Relaxed structures from a DFT study of these cases:
- an O vacancy with added NH near the interface of amorphous Al2O3 on amorphous InGaZnO4
- an O vacancy near the interface of amorphous Al2O3 on amorphous InGaZnO4

They can include metastable forms and reference structures, such as a clean host or a free molecule. Learned potentials proposed many of the starting structures, and made any amorphous part.

A periodic cell (Al52Ga20HIn20NO157Zn20, charge +2), relaxed in r2SCAN:
271
Lattice="11 0 0 0 11 0 0 0 25.6374" pbc="T T T"
Ga 8.299 3.738 0.302
O 7.607 9.48 0.262
O 0.303 9.919 0.267
In 2.595 3.947 0.508
Zn 6.93 0.237 0.68
Zn 3.59 0.525 0.691
O 5.729 7.176 0.681
Ga 5.712 5.286 1.11
O 8.993 5.301 1.099
In 3.595 7.502 1.095
O 1.413 7.714 1.149
In 9.442 9.094 1.106
O 5.899 3.225 1.2
In 10.976 6.14 1.163
O 3.859 5.38 1.345
O 3.112 2.196 1.634
O 9.098 2.703 1.644
O 3.392 9.779 1.586
Zn 0.01 2.881 1.658
O 0.417 0.967 1.77
Zn 1.515 9.639 1.851
O 0.938 4.467 2.184
O 5.822 0.283 2.328
Ga 5.849 2.097 2.593
O 9.684 7.505 2.553
O 8.85 10.566 2.563
O 6.427 5.536 2.901
Zn 8.479 5.783 2.963
O 4.363 7.681 3.108
Ga 10.431 0.285 3.158
Ga 2.892 2.001 3.427
O 0.454 9.696 3.507
In 4.38 9.877 3.455
Zn 8.884 2.811 3.56
O 1.125 6.703 3.723
O 7.183 2.037 3.877
O 4.635 2.671 3.898
Zn 5.023 4.673 4.007
Ga 1.366 4.849 3.966
Ga 10.789 7.947 3.979
O 2.978 0.326 4.12
O 9.351 4.519 4.249
O 1.676 2.976 4.349
Zn 2.94 7.1 4.283
In 6.101 7.31 4.321
In 7.497 10.904 4.267
O 6.124 9.373 4.443
O 10.117 1.44 4.548
O 3.232 5.168 4.568
Zn 1.689 10.158 4.999
O 7.98 6.88 5.057
O 3.047 8.808 5.132
Ga 5.716 2.354 5.524
Zn 0.115 2.869 5.622
O 6.181 4.174 5.585
O 8.855 10.092 5.665
O 10.704 8.069 5.779
O 0.832 4.839 5.864
O 6.592 0.846 6.017
In 8.311 4.954 5.971
O 5.102 6.764 6.133
In 2.777 3.982 6.34
O 4.108 2.261 6.559
Zn 0.311 6.46 6.719
In 8.724 8.219 6.67
O 0.93 10.684 6.702
In 9.869 0.498 6.789
O 9.676 2.631 7.045
In 3.937 8.241 6.951
Zn 2.727 0.837 7.088
O 1.472 2.48 7.145
Zn 5.639 5.313 7.372
O 9.443 6.209 7.394
O 4.167 10.32 7.391
O 1.808 7.563 7.569
O 7.425 4.423 7.811
O 7.002 8.754 7.816
Ga 0.836 9.164 7.788
In 6.345 10.783 7.763
O 3.959 4.455 8.019
O 8.383 0.374 8.34
O 10.122 8.867 8.423
In 8.033 2.529 8.525
Ga 4.326 2.653 8.513
O 6.006 1.868 8.629
In 0.216 3.057 8.727
Zn 8.548 5.482 9.022
O 3.268 1.126 9.082
O 4.178 8.212 9.073
O 10.879 1.011 9.176
O 5.883 6.011 9.289
O 1.884 9.684 9.293
Ga 3.802 10.104 9.302
Zn 2.227 7.503 9.545
In 6.299 8.059 9.646
O 9.454 3.813 9.656
Zn 1.549 0.514 9.927
O 5.611 10.366 9.919
O 1.616 3.881 10.019
Ga 9.954 7.882 10.004
O 8.294 7.004 10.213
In 9.342 0.152 10.302
Ga 4.633 5.205 10.338
O 0.446 6.883 10.334
O 4.473 3.343 10.386
Zn 5.971 1.435 10.555
O 7.91 1.707 10.615
O 3.135 6.327 10.806
Ga 2.804 2.968 11.168
O 9.663 9.303 11.18
O 3.368 9.335 11.547
O 2.112 1.335 11.575
In 1.129 5.302 11.601
In 9.171 2.964 11.687
O 5.883 8.341 11.907
Zn 7.497 6.262 11.979
Ga 4.206 7.417 11.963
Zn 5.085 10.246 12.048
O 5.352 5.807 12.059
O 10.12 0.973 12.186
O 5.217 1.153 12.258
O 10.997 3.584 12.34
O 8.084 4.534 12.47
O 2.766 4.144 12.582
Ga 0.824 1.237 12.849
Ga 9.745 8.886 12.976
Ga 2.181 9.165 12.96
O 8.242 7.735 13.2
O 0.525 8.269 13.24
Zn 4.385 4.645 13.428
O 3.254 7.669 13.506
O 0.456 5.643 13.603
Ga 6.028 1.781 13.751
O 7.871 2.07 13.848
Ga 6.637 8.408 13.769
O 1.565 10.72 13.759
O 6.003 10.112 14
O 5.878 3.615 14.051
Al 0.012 3.992 14.117
Al 7.697 4.001 14.112
O 9.546 10.03 14.35
O 0.536 2.189 14.394
Al 0.577 7.058 14.582
In 9.474 1.131 14.883
O 9.38 3.806 14.901
O 7.382 5.582 15.017
O 4.093 5.718 15.241
O 5.645 7.644 15.229
O 3.392 9.552 15.213
O 5.099 1.281 15.318
Al 3.646 7.587 15.308
Al 4.925 10.506 15.345
O 10.155 7.39 15.536
Al 1.873 10.492 15.526
O 1.963 6.867 15.625
O 3.038 3.394 15.741
O 0.71 4.27 15.875
Al 5.768 5.731 15.853
Al 8.64 6.54 15.939
Al 2.441 5.088 15.982
Al 9.628 9.279 16.02
H 7.679 10.63 15.973
Al 1.368 2.523 16.103
O 8.075 8.254 16.211
O 2.22 1 16.283
Al 4.564 2.724 16.343
O 0.439 9.751 16.303
N 8.514 10.931 16.477
O 10.574 1.971 16.669
Al 9.733 3.603 16.721
O 5.706 4.095 16.74
O 5.476 9.778 16.849
Al 6.479 8.264 16.939
O 8.044 2.791 17.228
O 8.885 5.2 17.152
O 3.89 7.689 17.269
O 6.559 6.419 17.383
Al 7.241 4.335 17.61
Al 7.991 1.118 17.83
O 2.445 5.261 17.764
O 2.726 10.208 17.782
O 4.294 1.935 17.891
Al 4.148 9.301 17.931
Al 0.952 9.654 18.038
O 1.574 2.647 18.061
Al 2.63 1.071 18.164
Al 2.679 6.901 18.323
O 10.335 3.621 18.506
O 1.338 8.002 18.516
O 6.523 0.55 18.646
O 10.188 9.183 18.597
Al 10.896 1.863 18.674
Al 1.181 4.346 18.687
O 6.75 8.531 18.708
O 0.865 0.268 18.838
O 9.331 0.973 18.963
O 0.144 5.804 18.983
Al 7.188 6.812 19.131
Al 9.446 5.105 19.248
O 7.475 4.776 19.316
O 8.94 6.881 19.321
Al 10.681 7.523 19.264
Al 5.14 1.549 19.441
O 4.567 9.362 19.679
Al 9.5 10.384 19.706
Al 6.408 9.996 19.794
O 3.358 0.95 19.899
O 3.449 6.769 19.917
O 5.993 2.841 20.445
O 1.928 4.273 20.355
O 5.949 6.416 20.353
O 0.496 1.975 20.465
O 8.009 10.174 20.532
Al 0.996 0.243 20.738
Al 6.161 4.655 20.799
Al 4.856 7.794 20.764
O 5.591 0.388 20.869
O 2.103 9.804 20.878
O 9.758 4.743 20.967
O 0.118 7.525 21.008
Al 3.786 10.543 20.952
Al 2.974 5.522 21.065
O 10.477 10.397 21.125
Al 1.352 3.034 21.507
O 6.208 8.796 21.494
O 4.393 4.622 21.663
Al 6.609 1.688 21.815
Al 0.049 5.799 21.837
Al 1.694 8.232 21.801
O 3.619 8.208 22.037
O 1.808 6.323 22.131
Al 7.609 9.625 22.159
O 8.277 2.356 22.254
O 7.196 4.878 22.311
Al 8.866 4.191 22.41
O 2.729 2.486 22.533
O 1.026 0.515 22.557
O 0.466 4.018 22.644
O 3.897 10.95 22.768
Al 4.175 3.407 22.942
Al 10.631 10.273 22.906
O 7.009 0.124 23.018
O 9.08 9.095 23.016
O 5.64 2.433 23.133
O 9.796 5.973 23.108
Al 2.501 0.877 23.334
O 0.788 8.885 23.297
Al 6.603 5.768 23.735
O 5.04 6.439 23.656
Al 4.169 7.918 23.666
Al 9.29 7.488 23.796
Al 5.376 10.833 23.752
Al 8.713 1.712 23.87
O 10.017 0.539 24.209
O 9.333 3.548 24.204
O 7.597 7.174 24.225
Al 0.121 3.935 24.341
O 5.385 9.131 24.281
O 4.093 3.497 24.71
O 2.844 8.046 24.782
O 2.174 0.536 24.99
Al 5.737 2.657 25.035
Al 1.066 8.405 25.036
O 6.713 4.606 25.109
O 5.221 0.826 25.227
O 7.533 1.96 25.198
O 1.023 5.151 25.218
Al 6.584 8.229 25.238
O 10.286 7.675 25.258
O 0.597 2.579 25.362
Al 0.468 0.747 25.529

A periodic cell (Al52Ga20HIn20NO157Zn20, charge +1, net moment 1 μB), relaxed in r2SCAN:
271
Lattice="11 0 0 0 11 0 0 0 25.6374" pbc="T T T"
O 7.587 9.491 0.229
Ga 8.316 3.769 0.315
O 0.296 9.932 0.251
In 2.59 3.962 0.493
Zn 6.976 0.266 0.699
Zn 3.569 0.556 0.692
O 5.719 7.192 0.656
Ga 5.708 5.309 1.075
O 8.986 5.345 1.097
In 3.595 7.524 1.08
O 1.411 7.735 1.147
In 9.426 9.106 1.051
O 5.865 3.244 1.177
In 10.966 6.161 1.181
O 3.854 5.394 1.331
O 3.098 2.222 1.648
O 9.101 2.679 1.61
Zn 0.003 2.913 1.641
O 3.354 9.829 1.602
O 0.427 0.991 1.749
Zn 1.478 9.659 1.852
O 0.942 4.487 2.194
O 5.832 0.304 2.364
O 8.789 10.636 2.442
O 9.64 7.568 2.543
Ga 5.797 2.139 2.576
O 6.403 5.572 2.867
Zn 8.454 5.835 2.947
Ga 10.361 0.331 3.075
O 4.303 7.714 3.089
Ga 2.838 2.051 3.44
Zn 8.853 2.908 3.502
O 0.389 9.754 3.495
In 4.277 9.899 3.493
O 1.032 6.736 3.719
O 7.161 2.123 3.825
O 4.591 2.713 3.889
Zn 4.969 4.725 3.953
Ga 1.33 4.892 3.982
Ga 10.724 8.012 3.981
In 7.365 10.944 4.112
O 2.919 0.39 4.167
Zn 2.859 7.144 4.247
O 9.358 4.576 4.261
In 6.037 7.34 4.28
O 1.64 3.026 4.392
O 10.109 1.499 4.478
O 6.022 9.406 4.481
O 3.196 5.218 4.574
O 7.93 6.919 4.998
Zn 1.6 10.227 5.013
O 2.94 8.857 5.108
O 8.759 10.077 5.446
Ga 5.701 2.455 5.493
O 6.148 4.267 5.529
Zn 0.12 2.989 5.676
O 10.65 8.162 5.788
O 6.572 0.925 5.928
O 0.839 4.931 5.906
In 8.266 5.013 5.952
O 5.057 6.846 6.112
In 9.758 0.57 6.439
In 2.785 4.087 6.392
O 4.126 2.368 6.592
In 8.649 8.261 6.576
Zn 0.262 6.551 6.731
O 0.822 10.791 6.709
In 3.864 8.308 6.903
O 9.723 2.647 7.037
Zn 2.708 0.965 7.077
O 1.488 2.58 7.221
Zn 5.635 5.397 7.331
O 4.12 10.417 7.276
O 9.382 6.319 7.392
O 1.733 7.697 7.58
In 6.319 10.831 7.63
O 7.414 4.425 7.775
O 7.029 8.836 7.785
Ga 0.796 9.306 7.834
O 8.411 0.425 8.083
O 3.983 4.539 8.072
In 8.053 2.547 8.472
O 6.046 1.886 8.643
Ga 4.38 2.716 8.552
O 10.102 9.062 8.587
In 0.199 3.054 8.816
Zn 8.485 5.523 9.012
O 4.171 8.334 9.02
O 3.294 1.177 9.102
O 5.939 6.126 9.223
Ga 3.843 10.236 9.173
O 1.926 9.778 9.308
Zn 2.248 7.656 9.542
O 10.921 1.126 9.559
In 6.287 8.164 9.626
O 9.375 3.797 9.671
O 5.657 10.389 9.777
In 9.344 10.884 9.892
Zn 1.622 0.524 10.105
O 1.592 3.885 10.124
Ga 9.985 7.896 10.087
Ga 4.677 5.281 10.242
O 8.313 7.083 10.203
O 0.496 6.934 10.333
O 4.491 3.423 10.382
Zn 6.075 1.226 10.53
O 8.03 1.424 10.548
O 3.191 6.411 10.712
Ga 2.87 2.991 11.231
O 9.79 9.374 11.256
In 1.344 5.436 11.568
O 2.216 1.354 11.707
In 9.017 2.831 11.679
O 3.355 9.324 11.814
O 5.432 5.914 11.942
Zn 7.506 6.297 11.928
Ga 4.239 7.506 11.922
O 5.89 8.486 11.905
O 5.17 1.236 12.205
O 10.877 3.33 12.374
O 8.189 4.599 12.405
Zn 4.939 10.337 12.362
O 2.821 4.235 12.572
O 10.189 1.137 12.793
Ga 9.802 8.881 13.03
Ga 1.038 1.195 13.088
O 8.279 7.76 13.166
O 0.554 8.168 13.341
Ga 2.286 9.045 13.322
Zn 4.375 4.934 13.401
O 0.411 5.482 13.467
O 3.289 7.282 13.46
Ga 5.907 2.065 13.633
O 7.77 2.189 13.601
Ga 6.667 8.443 13.718
O 1.537 10.663 13.94
O 5.896 3.869 13.99
Al 7.769 4.063 14.034
O 6.156 10.178 14.018
Al 0.073 3.88 14.144
O 1.077 2.443 14.372
Al 0.613 6.834 14.53
O 9.582 9.918 14.506
In 9.287 1.117 14.796
O 9.417 3.645 14.869
O 7.52 5.564 15.025
O 3.143 9.172 15.082
O 5.787 7.593 15.2
O 5.306 1.488 15.329
O 4.167 5.678 15.346
Al 3.652 7.458 15.304
O 10.205 7.146 15.525
O 1.964 6.691 15.601
Al 6.089 10.936 15.617
Al 2.002 10.38 15.697
Al 5.876 5.679 15.803
O 3.099 3.389 15.857
Al 9.946 8.897 15.917
O 0.674 4.258 15.984
Al 1.452 2.487 16.122
Al 2.475 5.025 16.076
Al 8.636 6.479 16.095
N 7.841 0.283 16.172
O 2.295 0.962 16.323
O 8.269 8.288 16.35
H 8.151 10.322 16.267
Al 4.623 2.765 16.433
O 0.503 9.604 16.39
O 10.604 1.864 16.53
Al 9.827 3.53 16.706
O 5.785 4.105 16.777
O 5.526 9.731 16.772
Al 6.566 8.234 16.909
O 8.961 5.109 17.194
O 8.094 2.775 17.266
O 6.749 6.41 17.321
O 3.952 7.62 17.276
Al 7.315 4.293 17.639
O 2.749 10.114 17.682
Al 7.911 1.129 17.825
O 2.505 5.209 17.841
O 4.336 1.914 17.936
Al 4.211 9.262 17.856
O 1.587 2.588 18.066
Al 0.995 9.559 18.123
Al 2.664 1.028 18.163
Al 2.759 6.85 18.37
O 10.354 3.508 18.515
Al 10.917 1.774 18.631
O 1.402 7.918 18.576
O 6.497 0.505 18.679
Al 1.185 4.292 18.695
O 6.771 8.503 18.693
O 10.249 9.094 18.662
O 0.919 0.209 18.829
O 9.349 0.806 18.791
O 0.147 5.735 18.936
Al 7.236 6.792 19.145
Al 9.486 5.037 19.241
O 7.494 4.734 19.335
O 8.97 6.825 19.323
Al 10.724 7.431 19.316
Al 5.136 1.491 19.496
O 4.572 9.316 19.638
Al 9.499 10.301 19.704
Al 6.398 9.952 19.814
O 3.367 0.86 19.894
O 3.49 6.717 19.969
O 5.975 6.382 20.33
O 0.485 1.925 20.444
O 1.92 4.236 20.374
O 6.014 2.788 20.464
O 8.006 10.163 20.536
Al 0.996 0.21 20.736
Al 6.177 4.616 20.793
Al 4.87 7.748 20.762
O 5.581 0.332 20.907
O 2.069 9.754 20.856
O 9.789 4.705 20.97
O 0.12 7.471 21.044
Al 3.772 10.442 20.974
Al 2.979 5.47 21.098
O 10.459 10.406 21.126
Al 1.326 2.99 21.503
O 6.23 8.757 21.466
O 4.416 4.571 21.648
Al 6.62 1.645 21.835
Al 0.083 5.776 21.847
Al 1.675 8.179 21.799
O 3.637 8.27 22.011
O 1.857 6.289 22.184
Al 7.609 9.607 22.165
O 8.283 2.339 22.265
O 7.206 4.861 22.306
Al 8.881 4.188 22.408
O 1.029 0.494 22.55
O 2.729 2.458 22.512
O 0.477 3.986 22.655
O 3.884 10.928 22.782
Al 4.176 3.37 22.929
Al 10.631 10.261 22.902
O 7.008 0.099 23.028
O 9.085 9.082 23.015
O 5.634 2.39 23.142
O 9.813 5.935 23.124
Al 2.499 0.863 23.328
O 0.792 8.878 23.295
O 5.044 6.452 23.587
Al 4.165 7.924 23.641
Al 6.597 5.77 23.711
Al 9.303 7.465 23.781
Al 5.369 10.84 23.764
Al 8.723 1.727 23.888
O 10.023 0.545 24.208
O 9.333 3.546 24.214
O 7.599 7.173 24.2
Al 0.115 3.961 24.345
O 5.382 9.13 24.259
O 4.087 3.492 24.694
O 2.849 8.056 24.774
O 2.168 0.551 24.986
Al 5.736 2.652 25.032
Al 1.067 8.41 25.029
O 6.715 4.618 25.098
O 7.522 1.961 25.195
O 1.013 5.173 25.23
O 10.29 7.677 25.246
Al 6.579 8.23 25.209
O 5.218 0.821 25.251
O 0.61 2.601 25.355
Al 0.464 0.766 25.517

A periodic cell (Al52Ga20HIn20NO157Zn20), relaxed in r2SCAN:
271
Lattice="11 0 0 0 11 0 0 0 25.6374" pbc="T T T"
O 7.601 9.483 0.233
Ga 8.324 3.755 0.319
O 0.31 9.925 0.255
In 2.595 3.947 0.491
Zn 6.975 0.257 0.682
Zn 3.591 0.533 0.684
O 5.74 7.188 0.686
Ga 5.718 5.298 1.09
O 8.994 5.328 1.109
In 3.603 7.505 1.086
O 1.414 7.72 1.149
In 9.438 9.092 1.064
O 5.881 3.227 1.186
In 10.971 6.148 1.179
O 3.862 5.38 1.323
O 3.114 2.202 1.633
O 9.098 2.66 1.619
Zn 10.998 2.897 1.643
O 3.374 9.799 1.588
O 0.433 0.979 1.755
Zn 1.497 9.641 1.853
O 0.947 4.468 2.184
O 5.843 0.276 2.347
O 8.816 10.599 2.476
Ga 5.819 2.107 2.579
O 9.653 7.544 2.551
O 6.41 5.542 2.887
Zn 8.464 5.808 2.965
Ga 10.389 0.305 3.096
O 4.311 7.682 3.102
Ga 2.857 2.013 3.423
Zn 8.855 2.865 3.517
O 0.414 9.723 3.499
In 4.306 9.864 3.479
O 1.054 6.708 3.718
O 7.171 2.064 3.842
O 4.606 2.667 3.891
Zn 4.994 4.678 3.987
Ga 1.346 4.861 3.971
Ga 10.744 7.98 3.988
O 2.927 0.341 4.121
In 7.399 10.902 4.148
O 9.342 4.538 4.272
Zn 2.876 7.113 4.273
In 6.044 7.302 4.311
O 1.651 2.986 4.363
O 10.108 1.455 4.504
O 6.049 9.367 4.459
O 3.208 5.179 4.567
O 7.938 6.888 5.032
Zn 1.63 10.197 5.018
O 2.973 8.828 5.131
Ga 5.705 2.384 5.51
O 8.779 10.042 5.504
Zn 0.1 2.93 5.643
O 6.159 4.195 5.55
O 10.67 8.107 5.793
O 0.832 4.866 5.879
O 6.57 0.852 5.955
In 8.25 4.97 5.972
O 5.074 6.797 6.146
In 2.774 3.994 6.352
In 9.764 0.526 6.521
O 4.114 2.273 6.575
In 8.675 8.226 6.634
Zn 0.274 6.481 6.724
O 0.827 10.726 6.704
In 3.874 8.261 6.936
O 9.691 2.611 7.031
Zn 2.703 0.879 7.118
O 1.463 2.488 7.164
Zn 5.613 5.349 7.402
O 9.403 6.256 7.393
O 4.127 10.358 7.354
O 1.748 7.611 7.579
In 6.304 10.8 7.699
O 7.403 4.413 7.812
O 7.008 8.791 7.822
Ga 0.779 9.213 7.8
O 3.949 4.464 8.015
O 8.394 0.388 8.166
In 8.059 2.532 8.514
Ga 4.358 2.675 8.53
O 10.071 8.964 8.505
O 6.038 1.859 8.63
In 0.223 3.024 8.779
Zn 8.544 5.464 9.027
O 4.164 8.26 9.043
O 3.275 1.141 9.118
O 5.866 6.035 9.32
O 1.876 9.716 9.277
Ga 3.808 10.146 9.27
O 10.889 1.083 9.493
Zn 2.222 7.552 9.552
In 6.273 8.071 9.643
O 9.431 3.776 9.653
O 5.626 10.377 9.879
O 1.663 3.852 10.01
Ga 9.949 7.845 10.025
In 9.292 10.936 10.029
Zn 1.581 0.474 10.057
O 8.286 7.003 10.207
O 0.451 6.873 10.318
O 4.515 3.355 10.371
Ga 4.642 5.219 10.396
Zn 6.053 1.366 10.55
O 8.019 1.527 10.599
O 3.148 6.376 10.802
Ga 2.85 2.939 11.169
O 9.71 9.3 11.199
In 1.188 5.302 11.589
O 3.338 9.367 11.575
O 2.142 1.33 11.663
In 9.195 2.844 11.732
O 5.863 8.393 11.886
Zn 7.479 6.19 11.959
Ga 4.205 7.444 11.979
O 5.359 5.852 12.091
Zn 5.055 10.269 12.075
O 5.212 1.178 12.23
O 10.921 3.736 12.291
O 8.009 4.434 12.403
O 2.841 4.175 12.506
O 10.134 1.078 12.716
Ga 0.939 1.26 13.03
Ga 9.754 8.805 12.985
Ga 2.189 9.175 13.017
O 8.223 7.672 13.141
O 0.552 8.242 13.238
Zn 4.361 4.694 13.479
O 3.276 7.682 13.536
Ga 5.968 1.838 13.743
O 0.703 5.632 13.66
Ga 6.654 8.404 13.741
O 7.794 2.092 13.853
O 1.599 10.703 13.875
O 6.021 10.113 13.984
O 5.843 3.656 14.091
Al 0.091 4.028 14.087
Al 7.706 3.984 14.091
O 0.992 2.497 14.333
O 9.48 9.891 14.354
Al 0.643 7.06 14.614
In 9.379 1.028 14.8
O 9.438 3.821 14.826
O 7.408 5.563 15.008
O 5.687 7.655 15.221
O 3.45 9.545 15.241
O 5.088 1.287 15.316
O 4.118 5.746 15.278
Al 3.696 7.602 15.338
Al 4.972 10.509 15.348
O 10.179 7.327 15.506
Al 1.939 10.47 15.646
O 2.005 6.925 15.698
O 3.082 3.456 15.815
Al 5.806 5.707 15.867
Al 8.673 6.499 15.943
O 0.691 4.328 16.014
Al 2.447 5.126 16.035
Al 9.628 9.263 16.035
H 7.683 10.564 16.01
Al 1.428 2.561 16.094
O 2.276 1.026 16.303
O 8.12 8.201 16.252
O 0.455 9.717 16.329
Al 4.588 2.734 16.365
O 10.633 1.945 16.516
N 8.534 10.899 16.461
Al 9.828 3.587 16.652
O 5.751 4.079 16.761
Al 6.51 8.253 16.943
O 5.52 9.784 16.853
O 8.898 5.151 17.138
O 8.091 2.738 17.181
O 3.945 7.696 17.298
O 6.564 6.424 17.382
Al 7.301 4.256 17.605
O 2.735 10.19 17.737
Al 8.027 1.072 17.796
O 2.507 5.273 17.811
O 4.327 1.931 17.906
Al 4.182 9.315 17.929
O 1.591 2.64 18.074
Al 0.953 9.628 18.066
Al 2.653 1.081 18.168
Al 2.722 6.915 18.347
O 10.343 3.575 18.485
Al 1.179 4.357 18.649
O 1.376 7.999 18.56
O 10.21 9.159 18.626
O 6.555 0.545 18.651
Al 10.927 1.852 18.662
O 6.769 8.527 18.716
O 0.897 0.256 18.839
O 9.37 0.95 18.936
O 0.136 5.797 18.902
Al 7.205 6.795 19.114
Al 9.475 5.083 19.213
O 7.489 4.738 19.303
O 8.946 6.854 19.311
Al 10.696 7.491 19.285
Al 5.176 1.528 19.445
O 4.585 9.362 19.678
Al 9.516 10.374 19.707
Al 6.431 9.997 19.788
O 3.386 0.924 19.894
O 3.48 6.773 19.945
O 1.912 4.294 20.348
O 5.978 6.403 20.349
O 0.513 1.963 20.464
O 6.016 2.823 20.455
O 8.026 10.178 20.539
Al 1.007 0.24 20.742
Al 6.185 4.641 20.782
Al 4.882 7.783 20.766
O 5.609 0.373 20.88
O 9.792 4.739 20.945
O 2.107 9.8 20.881
O 0.125 7.511 21.016
Al 3.797 10.519 20.962
Al 2.982 5.517 21.073
O 10.482 10.411 21.131
Al 1.352 3.045 21.49
O 6.231 8.783 21.499
O 4.409 4.606 21.644
Al 6.628 1.677 21.819
Al 0.079 5.814 21.816
Al 1.689 8.205 21.786
O 3.639 8.239 22.029
O 1.846 6.309 22.168
Al 7.623 9.623 22.16
O 8.297 2.355 22.258
O 7.218 4.87 22.303
Al 8.902 4.207 22.392
O 2.735 2.487 22.514
O 1.036 0.506 22.565
O 0.467 4.005 22.645
O 3.908 10.959 22.774
Al 4.186 3.4 22.924
Al 10.646 10.268 22.904
O 7.019 0.116 23.026
O 9.092 9.095 23.021
O 5.651 2.425 23.133
O 9.814 5.956 23.103
Al 2.51 0.885 23.326
O 0.801 8.881 23.298
O 5.057 6.442 23.641
Al 6.614 5.764 23.72
Al 4.173 7.911 23.653
Al 9.307 7.476 23.779
Al 5.386 10.832 23.757
Al 8.732 1.732 23.878
O 10.028 0.548 24.214
O 9.342 3.554 24.215
O 7.61 7.17 24.213
Al 0.126 3.956 24.338
O 5.382 9.129 24.277
O 4.095 3.492 24.694
O 2.855 8.044 24.784
O 2.183 0.551 24.985
Al 5.746 2.657 25.027
Al 1.074 8.402 25.028
O 6.724 4.609 25.107
O 5.231 0.823 25.237
O 7.534 1.962 25.19
O 1.021 5.167 25.226
O 10.295 7.672 25.247
Al 6.584 8.222 25.22
O 0.618 2.595 25.354
Al 0.477 0.758 25.517
